Relaxed surfaces of MnP2O6H4 (C2/c)

Miller indices refer to the conventional cell with roughly a = 15.6 Å, b = 5.3 Å, c = 6.6 Å, beta = 92.2°. A slab's termination, or an adsorbate's site, needn't be the most stable one. Unless it was free, the lattice is the bulk crystal's, which may come from another functional.

A (40-1) slab (32 H, 8 Mn, 48 O and 16 P atoms), relaxed in r2SCAN+rVV10+U:
104
Lattice="5.3127 0 0 2.6563 15.1476 0 0 0 31.6239" pbc="T T F"
H 4.209 11.68 7.562
O 4.068 13.981 7.831
P 4.458 12.64 8.544
H 3.839 14.686 8.496
H 6.561 11.133 8.843
O 6.846 10.176 8.903
O 5.948 12.597 8.853
H 6.351 8.091 9.726
O 3.553 12.41 9.746
O 0.587 0.172 9.933
Mn 7.142 13.768 10.118
P 6.3 9.415 10.153
H 4.062 8.347 10.51
O 4.855 9.775 10.472
O 3.792 7.389 10.589
O 5.63 14.992 10.768
P 1.604 0.389 11.045
H 1.671 1.759 11.301
O 1.925 9.59 11.339
H 4.293 5.334 11.468
Mn 3.544 11.082 11.552
O 7.218 12.535 11.849
P 4.347 6.669 11.863
H 1.27 5.598 12.238
O 5.794 7.039 12.16
O 1.527 4.638 12.338
O 3.682 14.97 12.409
H 3.978 14.046 12.595
O 4.81 12.45 12.672
O 3.415 6.877 13.046
P 6.245 12.818 12.99
Mn 1.808 8.391 13.213
H 1.004 2.606 13.267
H 6.305 14.177 13.286
O 3.393 9.892 13.436
P 0.953 3.95 13.624
O 4.816 4.333 13.888
H 4.027 2.894 13.966
O 3.765 1.937 14.072
O 5.777 9.712 14.307
O 6.781 12.182 14.32
H 6.581 11.212 14.406
P 4.338 10.099 14.609
O 1.874 4.183 14.809
Mn 3.483 5.678 14.932
H 4.299 11.437 14.981
H 6.981 15.058 14.995
O 1.892 7.183 15.087
P 4.352 1.253 15.356
H 1.29 0.199 15.634
O 0.48 1.655 15.632
O 4.194 14.386 15.722
O 3.774 9.407 15.903
O 4.832 6.991 15.993
H 4.023 8.446 15.992
P 6.273 7.393 16.269
O 3.42 1.462 16.538
H 6.301 8.734 16.629
H 3.671 12.356 16.645
Mn 1.829 2.968 16.693
O 3.439 4.463 16.815
P 3.631 13.694 17.016
H 6.702 12.581 17.219
O 6.499 11.611 17.305
O 7.504 14.08 17.317
O 1.548 6.708 17.553
O 5.81 4.313 17.736
H 1.286 5.751 17.659
P 4.36 4.695 18
O 4.574 13.902 18.19
H 6.976 9.616 18.339
Mn 3.504 0.254 18.411
H 4.309 6.039 18.358
O 1.898 1.769 18.579
P 7.037 10.974 18.636
H 3.991 9.748 19.029
O 3.159 11.344 18.953
O 4.288 8.824 19.216
O 3.786 4.007 19.287
H 4.043 3.047 19.386
O 4.831 1.605 19.464
P 0.966 1.976 19.762
O 6.063 11.257 19.776
Mn 4.425 12.711 20.073
H 1.019 3.311 20.158
H 3.642 6.886 20.321
O 6.045 14.201 20.285
P 3.709 8.256 20.578
O 2.339 8.8 20.856
O 1.521 1.255 21.035
H 1.25 0.297 21.115
O 3.115 14.017 21.155
Mn 6.139 10.023 21.507
P 6.981 14.376 21.472
O 4.726 8.471 21.691
H 4.274 0.553 21.9
O 4.414 11.38 21.878
O 6.434 13.615 22.722
O 2.02 11.194 22.773
H 6.72 12.658 22.782
H 4.13 9.103 23.126
P 3.51 11.15 23.081
O 3.899 9.808 23.792
H 3.76 12.108 24.063
